Relaxed structures from a DFT study of gaseous MoO(NMe2)2; name: bis(dimethylamido)oxomolybdenum

They can include metastable forms and fragments. An ion may have rearranged or come apart. Learned potentials proposed many of the starting structures.

The neutral form of MoO(NMe2)2 (4 C, 12 H, 1 Mo, 2 N and 1 O atoms, singlet), relaxed in ωB97X-D3(BJ):
20
pbc="F F F"
Mo 0.787 0.294 0.544
O 2.093 0.78 1.446
C 1.805 1.707 -1.822
N 0.73 0.882 -1.281
C -0.3 0.604 -2.265
H 2.569 1.901 -1.057
H 1.41 2.677 -2.173
H 2.29 1.201 -2.676
H 0.121 0.066 -3.133
H -0.761 1.541 -2.627
H -1.097 -0.019 -1.835
C -0.331 -1.176 2.829
N -0.515 -0.801 1.43
C -1.738 -1.345 0.869
H -1.172 -0.806 3.443
H -0.285 -2.276 2.931
H 0.601 -0.753 3.226
H -1.854 -1.048 -0.183
H -1.732 -2.449 0.911
H -2.621 -0.98 1.424

The cation of MoO(NMe2)2 (4 C, 12 H, 1 Mo, 2 N and 1 O atoms, charge +1, doublet), relaxed in ωB97X-D3(BJ):
20
pbc="F F F"
Mo 0.755 0.296 0.531
O 2.052 0.775 1.425
C 1.815 1.701 -1.802
N 0.725 0.874 -1.258
C -0.319 0.581 -2.24
H 2.576 1.898 -1.036
H 1.404 2.659 -2.158
H 2.283 1.175 -2.649
H 0.116 0.037 -3.093
H -0.762 1.522 -2.603
H -1.116 -0.034 -1.801
C -0.313 -1.168 2.824
N -0.505 -0.783 1.415
C -1.734 -1.324 0.835
H -1.162 -0.801 3.422
H -0.269 -2.265 2.899
H 0.617 -0.742 3.222
H -1.847 -1.016 -0.213
H -1.712 -2.424 0.877
H -2.605 -0.961 1.403

The anion of MoO(NMe2)2 (4 C, 12 H, 1 Mo, 2 N and 1 O atoms, charge -1, doublet), relaxed in ωB97X-D3(BJ):
20
pbc="F F F"
Mo 0.291 -0.449 1.109
O 0.479 -0.919 2.732
C -1.325 -2.736 -0.056
N -0.449 -1.628 -0.337
C -0.056 -1.579 -1.722
H -0.849 -3.718 -0.277
H -1.614 -2.737 1.007
H -2.261 -2.69 -0.658
H -0.939 -1.501 -2.399
H 0.513 -2.483 -2.037
H 0.587 -0.704 -1.908
C -0.542 2.407 0.262
N 0.518 1.481 0.571
C 1.775 2.165 0.76
H -1.484 1.866 0.089
H -0.724 3.141 1.082
H -0.315 3.005 -0.654
H 2.085 2.729 -0.151
H 2.574 1.445 0.994
H 1.735 2.906 1.592
